Relaxed point defects in As3Li7Na2 (P-3m1)

Each is one defect in a periodic cell, named by the atoms that it adds and removes. Nearby atoms may have rearranged, and its site needn't be the most stable one. Unless it was free, the lattice is the bulk crystal's, which may come from another functional.

As in place of one Li atom (As22Li48Na14, charge -2), loosely relaxed in r2SCAN:
84
Lattice="2.2246 11.5593 0 -8.8984 7.7062 0 -2.2246 3.8531 10.9642" pbc="T T T"
As -2.24 11.514 0.037
As -4.464 7.66 0.057
As -6.694 19.222 0.077
As -4.468 15.292 0.152
Li -0.065 5.177 0.795
Li -6.726 8.846 0.827
Li -4.47 5.077 0.923
Li -2.367 9.069 0.931
Li -4.459 12.788 0.87
Li 0.048 12.829 0.895
Li -6.706 16.583 0.976
Na -2.258 6.51 1.791
Na -6.685 13.786 1.915
Na -2.281 14.059 1.898
Na -0.096 10.283 1.961
Na -8.766 10.369 1.955
Na -4.803 10.359 1.961
Na -6.63 6.255 2.066
Li -2.274 3.899 2.475
Li 0.015 7.707 2.628
Li -6.65 19.199 2.656
Li -4.448 7.699 2.764
Li -2.381 11.505 2.781
Li -4.525 15.261 2.879
As -0.153 5.37 3.415
As -6.65 8.773 3.635
As -0.054 12.832 3.623
As -4.41 5.029 3.686
As -2.331 9.022 3.66
As -6.751 16.627 3.677
As -4.539 12.784 3.805
Li -7.052 11.369 3.851
Li -2.292 6.483 4.595
Li -1.806 3.769 4.732
Li -8.899 9.275 4.732
Li -4.487 10.228 4.722
Li -2.136 14.082 4.696
Li -6.724 14.219 4.668
Li 0.719 10.703 4.787
Li -5.069 18.183 4.82
Li -0.245 8.398 5.119
Li -4.9 7.326 5.309
Li -1.822 11.207 5.266
Li -4.274 15.628 5.508
As -8.625 11.262 5.958
Li -6.236 12.064 6.113
Li -8.926 13.56 6.106
Li -4.2 4.993 6.286
Li -2.506 8.882 6.303
Li -6.76 9.25 6.291
Li -4.055 12.882 6.313
Li -6.704 16.529 6.328
Li 0.056 12.851 6.409
As -0.083 10.2 7.164
As -4.351 17.802 7.242
As -2.257 6.498 7.265
As -4.518 10.312 7.322
As -2.119 14.113 7.306
As -6.583 14.204 7.378
Li -1.968 3.791 7.51
Li -6.661 18.952 7.574
As -8.865 9.772 7.838
Li -4.471 7.667 8.048
Li -2.221 11.568 8.068
Li -8.909 15.431 8.079
Li -4.377 15.377 8.168
Li -6.779 11.275 8.386
Na -8.947 12.74 8.912
Na -2.241 8.989 9.048
Na -1.997 16.582 9.037
Na -4.5 12.8 9.105
Na -6.66 16.669 9.125
Na -6.742 8.62 9.179
Na -0.024 12.828 9.208
Li -4.517 10.214 10.015
Li -2.176 6.401 10.082
Li -6.735 14.082 10.075
Li -2.233 14.085 10.117
Li -4.354 17.768 10.085
Li -8.902 17.946 10.087
Li -8.892 10.197 10.307
As -8.922 15.376 10.849
As -4.468 7.652 10.888
As -2.262 11.554 10.891

As in place of one Li atom (As22Li48Na14, charge -4), loosely relaxed in r2SCAN:
84
Lattice="2.2246 11.5593 0 -8.8984 7.7062 0 -2.2246 3.8531 10.9642" pbc="T T T"
As -0.029 7.767 0.014
As -4.403 7.727 0.064
As -4.499 15.396 0.187
Li -6.609 9.045 0.836
Li -6.709 16.747 0.846
Li -0.059 5.139 0.897
Li -4.536 5.227 0.945
Li -2.16 9.062 0.934
Li -4.524 12.862 0.884
Li -0.162 12.93 0.885
Na -4.405 10.297 1.832
Na -8.919 10.071 1.867
Na -6.709 14.22 1.883
Na -2.218 6.545 2.025
Na 0.278 10.494 1.993
Na -7.025 6.679 2.063
Na -2.428 14.16 2.113
Li -6.725 11.602 2.477
Li -2.301 3.893 2.635
Li -4.521 7.714 2.694
Li -2.197 11.501 2.706
Li 0.035 7.851 2.796
Li -4.562 15.601 2.815
As 0.024 5.258 3.514
As -6.484 9.094 3.475
As -0.219 12.895 3.546
As -4.513 5.21 3.678
As -2.162 9.074 3.678
As -4.601 12.818 3.653
As -6.696 16.795 3.778
Li -6.67 19.709 3.884
Li -0.847 3.066 4.479
Li -4.304 10.282 4.644
Li -6.785 14.106 4.693
Li -0.069 10.356 4.758
Li -6.812 11.283 4.793
Li -4.398 17.885 4.754
Li -2.188 5.374 4.883
Li -1.337 14.707 4.941
Li -3.621 7.459 5.081
Li -2.351 12.357 5.133
Li -4.02 14.944 5.224
Li -0.573 7.411 5.261
As -8.222 9.678 5.977
Li -6.077 8.676 6.054
Li -8.937 12.421 6.248
Li 0.32 12.977 6.239
Li -4.558 5.216 6.324
Li -2.208 9.317 6.308
Li -4.724 12.69 6.32
Li -6.732 16.343 6.269
Li -6.506 18.783 6.257
As -2.278 6.583 7.179
As -2.453 14.11 7.192
As -4.432 10.28 7.327
As -6.825 14.019 7.305
Li -2.409 3.951 7.36
As -4.462 17.907 7.406
As -8.831 18.095 7.372
Li -6.861 11.391 7.656
Li -2.29 11.612 7.872
Li -4.45 7.727 8.018
As -9.286 10.399 8.041
Li -4.563 15.348 8.005
Li -8.938 15.474 8.002
Li -6.918 19.487 8.602
Na -6.718 9.053 8.947
Na -2.25 9.077 9.078
Na -4.611 12.746 9.075
Na -9.062 12.912 9.076
Na -0.384 13.074 9.091
Na -2.248 16.646 9.068
Na -6.694 16.727 9.073
Li -2.323 6.475 10.037
Li -6.748 14.101 10.011
Li -4.51 10.265 10.122
Li -4.478 18.031 10.133
Li -8.929 18.063 10.067
Li -2.438 14.181 10.162
Li -8.871 10.256 10.41
As -2.318 3.93 10.939
As -4.5 7.748 10.939
As -4.553 15.444 10.944
As -8.96 15.455 10.852

As in place of one Li atom (As22Li48Na14, charge +1, atomic moments summing to 0.5 μB), relaxed in r2SCAN:
84
Lattice="2.2246 11.5593 0 -8.8984 7.7062 0 -2.2246 3.8531 10.9642" pbc="T T T"
As -2.201 3.834 0.014
As -6.66 11.576 0.009
As -2.201 11.563 0.035
As 0.007 7.72 0.055
As -4.449 15.419 0.078
Li -4.403 5.105 0.845
Li 0.056 12.827 0.825
Li -6.661 16.747 0.841
Li 0.02 5.191 0.909
Li -6.598 9.018 0.856
Li -2.207 8.996 0.897
Li -4.447 12.865 0.909
Na -6.537 6.383 1.801
Na -2.218 6.43 1.82
Na -4.399 10.3 1.805
Na -8.827 10.379 1.787
Na -2.205 14.11 1.83
Na -0.003 10.283 1.879
Na -6.659 14.142 1.862
Li -6.451 19.367 2.498
Li -2.157 3.915 2.813
Li -4.394 7.711 2.789
Li -6.609 11.588 2.822
Li -0.059 7.7 2.893
Li -2.242 11.519 2.932
Li -4.337 15.404 2.852
As -6.514 9.057 3.579
As -4.408 5.088 3.703
As -2.25 8.949 3.725
As 0.07 12.778 3.69
As -8.867 12.855 3.713
As -4.444 12.886 3.745
As -6.695 16.832 3.684
Li -2.252 6.365 4.633
Li -8.789 10.233 4.624
Li -4.4 10.285 4.611
Li -4.438 18.076 4.634
Li -6.698 14.066 4.719
Li -2.302 14.16 4.715
Li -0.278 10.138 4.8
As -6.99 19.083 4.861
Li -2.141 3.786 5.541
Li -4.418 7.754 5.459
Li -6.562 11.447 5.515
Li -4.48 15.536 5.609
Li -0.16 7.536 5.69
Li -2.42 11.606 5.793
Li -6.83 8.856 6.197
Li -4.397 5.123 6.321
Li 0.004 12.747 6.345
Li -8.85 12.771 6.334
Li -6.781 16.733 6.347
Li -2.293 8.964 6.39
Li -4.519 12.922 6.373
As -8.911 10.311 7.248
As -4.486 10.277 7.248
As -2.214 6.402 7.263
As -2.223 14.085 7.284
As -6.698 14.17 7.277
As -4.402 17.908 7.262
As -0.17 10.196 7.378
Li -6.725 19.227 7.541
Li -2.227 3.829 8.149
Li -4.469 7.694 8.116
Li -6.672 11.544 8.147
Li -4.472 15.411 8.205
Li -2.244 11.558 8.302
Li -8.913 15.422 8.253
Na -6.784 8.911 9.017
Na -8.884 12.838 9.088
Na -4.471 12.842 9.135
Na -2.213 16.672 9.079
Na -6.686 16.824 9.127
Na -8.792 20.486 9.092
Na -2.283 8.96 9.154
Li -2.207 6.403 10.031
Li -4.514 10.245 10.032
Li -6.673 14.178 10.04
Li -8.869 10.275 10.058
Li -2.191 14.094 10.061
Li -8.936 17.963 10.107
Li -4.421 17.963 10.081
As -11.089 11.566 10.918
As -6.652 11.555 10.935

As in place of one Li atom (As22Li48Na14, charge -3, atomic moments summing to 0.3 μB), loosely relaxed in r2SCAN:
84
Lattice="2.2246 11.5593 0 -8.8984 7.7062 0 -2.2246 3.8531 10.9642" pbc="T T T"
As -2.248 11.508 0.023
As -4.443 7.675 0.078
As -6.704 19.226 0.104
As -4.471 15.306 0.193
Li -0.067 5.175 0.797
Li -4.457 12.795 0.826
Li -4.47 5.088 0.936
Li -6.704 8.833 0.863
Li -2.352 9.066 0.932
Li 0.034 12.821 0.914
Li -6.7 16.58 1.007
Na -2.25 6.496 1.806
Na -8.741 10.362 1.924
Na -4.792 10.388 1.936
Na -6.68 13.758 1.922
Na -2.299 14.071 1.912
Na -0.095 10.277 2.024
Na -6.62 6.243 2.185
Li -2.273 3.869 2.475
Li 0.035 7.67 2.634
Li -4.418 7.744 2.734
Li -6.659 19.199 2.675
Li -2.388 11.518 2.778
Li -4.548 15.223 2.86
As -0.146 5.316 3.425
As -6.604 8.799 3.584
As -0.095 12.84 3.584
As -4.383 5.02 3.684
As -2.319 9.016 3.651
As -6.739 16.593 3.67
As -4.545 12.765 3.796
Li -7.069 11.347 3.896
Li -2.286 6.481 4.608
Li -1.783 3.742 4.724
Li -8.895 9.241 4.66
Li -4.489 10.21 4.721
Li -2.138 14.081 4.708
Li -6.706 14.209 4.671
Li -5.322 18.382 4.924
Li -8.039 18.491 4.871
Li -0.225 8.465 5.099
Li -5.02 7.22 5.21
Li -1.73 11.182 5.231
Li -4.289 15.805 5.4
As -8.642 11.191 6.02
Li -8.921 13.517 6.087
Li -6.257 12.043 6.163
Li -4.177 4.972 6.297
Li -2.512 8.869 6.298
Li -6.823 9.236 6.282
Li -4.061 12.913 6.292
Li -6.721 16.538 6.312
Li 0.155 12.864 6.389
As -0.123 10.188 7.19
As -4.323 17.799 7.237
As -2.243 6.476 7.284
As -4.539 10.31 7.334
As -2.094 14.098 7.325
Li -6.66 19.039 7.258
As -6.595 14.203 7.374
Li -1.954 3.776 7.529
Li -4.474 7.661 7.995
As -8.874 9.779 8.023
Li -2.226 11.559 8.038
Li -8.91 15.428 8.071
Li -4.379 15.373 8.119
Li -6.786 11.226 8.446
Na -8.937 12.731 8.935
Na -2.256 8.985 9.039
Na -1.997 16.576 9.036
Na -6.663 16.797 9.047
Na -4.501 12.795 9.096
Na -6.755 8.553 9.186
Na -0.034 12.799 9.231
Li -4.531 10.205 10.015
Li -6.724 14.132 10.042
Li -2.173 6.398 10.072
Li -2.234 14.085 10.138
Li -4.324 17.739 10.089
Li -8.92 17.94 10.084
Li -8.893 10.225 10.414
As -8.921 15.385 10.828
As -4.463 7.649 10.878
As -2.265 11.553 10.893

Na in place of one As atom (As20Li49Na15, charge +3, atomic moments summing to 0.3 μB), relaxed in r2SCAN:
84
Lattice="2.2246 11.5593 0 -8.8984 7.7062 0 -2.2246 3.8531 10.9642" pbc="T T T"
As 0 7.702 0.032
As -2.216 11.555 0.037
Li -4.457 5.139 0.938
Li 0.004 5.148 0.891
Li -6.655 8.981 0.909
Li -2.214 8.991 0.947
Li -4.449 12.846 0.942
Li -0.019 12.847 0.918
Li -6.679 16.686 0.94
Na 0.016 2.568 1.627
Na -2.232 6.411 1.832
Na -4.441 10.299 1.86
Na 0.006 10.255 1.868
Na -6.679 14.114 1.861
Na -2.215 14.142 1.877
Na -6.692 6.405 2.012
Li -2.195 3.847 2.746
Li -4.44 7.699 2.789
Li 0.006 7.692 2.799
Li -6.681 11.545 2.768
Li -2.228 11.567 2.799
Li -4.455 15.39 2.811
Li -6.686 19.279 2.8
As -4.434 5.141 3.732
As -6.723 8.991 3.737
As -2.231 8.992 3.731
As -8.877 12.786 3.732
As -4.455 12.837 3.729
As 0.035 12.89 3.723
As -6.695 16.706 3.741
Li -8.897 10.275 4.204
Li -2.063 6.433 4.574
Li -4.529 10.149 4.59
Li -0.09 10.411 4.593
Li -2.267 14.091 4.63
Li -6.702 14.191 4.621
Li -4.393 17.965 4.682
Li -2.434 3.979 5.314
Li -4.131 7.492 5.33
Li 0.029 8.08 5.377
Li -2.575 11.425 5.372
Li -6.463 11.717 5.357
Li -4.459 15.393 5.381
Li -6.672 18.985 5.387
Li -6.328 8.77 6.224
Li -0.357 12.655 6.218
Li -8.878 13.242 6.211
Li -4.516 5.126 6.371
Li -2.235 9.003 6.358
Li -4.427 12.907 6.383
Li -6.633 16.623 6.391
Na -8.897 10.267 6.958
As -2.207 6.404 7.23
As -4.479 10.297 7.25
As -6.672 14.07 7.274
As -2.187 14.14 7.277
As -8.874 18.007 7.255
As -4.51 17.995 7.299
Li -4.429 7.709 8.108
Li -2.232 11.545 8.113
Li -8.904 15.435 8.115
Li -4.45 15.399 8.12
Li -2.489 4.016 8.26
Li -6.396 11.703 8.277
Li -6.694 18.955 8.3
Na -2.222 9.005 9.148
Na -6.604 8.944 9.198
Na -0.075 12.802 9.193
Na -8.884 12.913 9.164
Na -4.298 12.907 9.216
Na -6.678 16.528 9.212
Na -2.376 16.774 9.199
Li -2.243 6.435 9.978
Li -4.421 10.279 10.083
Li -6.643 14.066 10.118
Li -2.187 14.173 10.123
Li -8.895 17.948 10.1
Li -4.511 17.978 10.131
Li -8.893 10.265 10.364
As -11.098 11.554 10.921
As -4.451 7.705 10.956
As -6.686 11.539 10.953
As -8.89 15.4 10.959
As -6.684 19.284 10.956

Li in place of one As atom (As20Li50Na14, charge -1, atomic moments summing to 0.3 μB), relaxed in r2SCAN:
84
Lattice="2.2246 11.5593 0 -8.8984 7.7062 0 -2.2246 3.8531 10.9642" pbc="T T T"
As -4.417 7.711 0.033
As -2.24 11.56 0.003
As 2.19 11.578 0.038
As -4.461 15.391 0.054
Li -4.464 5.153 0.901
Li -0.004 5.157 0.893
Li -6.669 8.975 0.902
Li -2.227 9.004 0.913
Li -4.47 12.84 0.922
Li -0.023 12.853 0.916
Li -6.681 16.709 0.896
Na 0 2.568 1.813
Na -2.228 6.429 1.842
Na -2.245 14.141 1.846
Na -6.695 6.417 1.916
Na -4.456 10.268 1.863
Na 0.003 10.292 1.855
Na -6.683 14.128 1.862
Li -2.22 3.852 2.775
Li -4.443 7.703 2.815
Li -0.001 7.714 2.813
Li -6.692 11.543 2.846
Li -2.233 11.564 2.831
Li -4.461 15.398 2.878
Li -6.692 19.292 2.856
As -0.005 5.17 3.633
As -6.644 8.964 3.645
As -0.05 12.865 3.642
As -4.436 5.131 3.71
As -2.225 9.004 3.72
As -4.475 12.83 3.725
As -6.695 16.713 3.725
Li -2.171 6.421 4.629
Li -8.886 10.256 4.581
Li -4.516 10.259 4.635
Li -0.038 10.365 4.635
Li -2.254 14.108 4.631
Li -6.699 14.174 4.641
Li -4.409 17.989 4.659
Li -2.261 3.808 5.37
Li -4.318 7.689 5.466
Li 0.017 7.873 5.459
Li -2.388 11.53 5.495
Li -6.679 11.663 5.512
Li -6.638 19.179 5.535
Li -4.429 15.415 5.575
Li -4.44 5.135 6.336
Li -6.608 8.974 6.274
Li -0.068 12.796 6.269
Li -8.946 12.932 6.271
Li -2.211 9.012 6.354
Li -4.476 12.866 6.359
Li -6.646 16.678 6.365
As -2.269 6.478 7.247
Li -8.898 10.277 7.207
As -0.005 10.226 7.261
As -4.393 10.307 7.254
As -2.285 14.121 7.251
As -6.661 14.16 7.259
As -4.433 17.944 7.271
Li -2.304 3.908 8.062
Li -4.457 7.734 8.116
Li -6.609 11.596 8.146
Li -2.192 11.569 8.122
Li -8.924 15.393 8.102
Li -4.46 15.416 8.159
Li -6.669 19.182 8.151
Na -6.671 8.99 9.101
Na -2.22 8.998 9.104
Na -8.919 12.817 9.093
Na -4.402 12.858 9.123
Na -6.707 16.643 9.131
Na -2.258 16.724 9.129
Na -8.87 20.589 9.085
Li -2.232 6.421 10.036
Li -4.447 10.283 10.046
Li -6.679 14.09 10.061
Li -2.202 14.141 10.061
Li -8.892 17.994 10.056
Li -4.482 17.983 10.058
Li -8.888 10.278 10.15
As -4.463 7.719 10.949
As -2.217 11.577 10.957
As -8.907 15.408 10.959
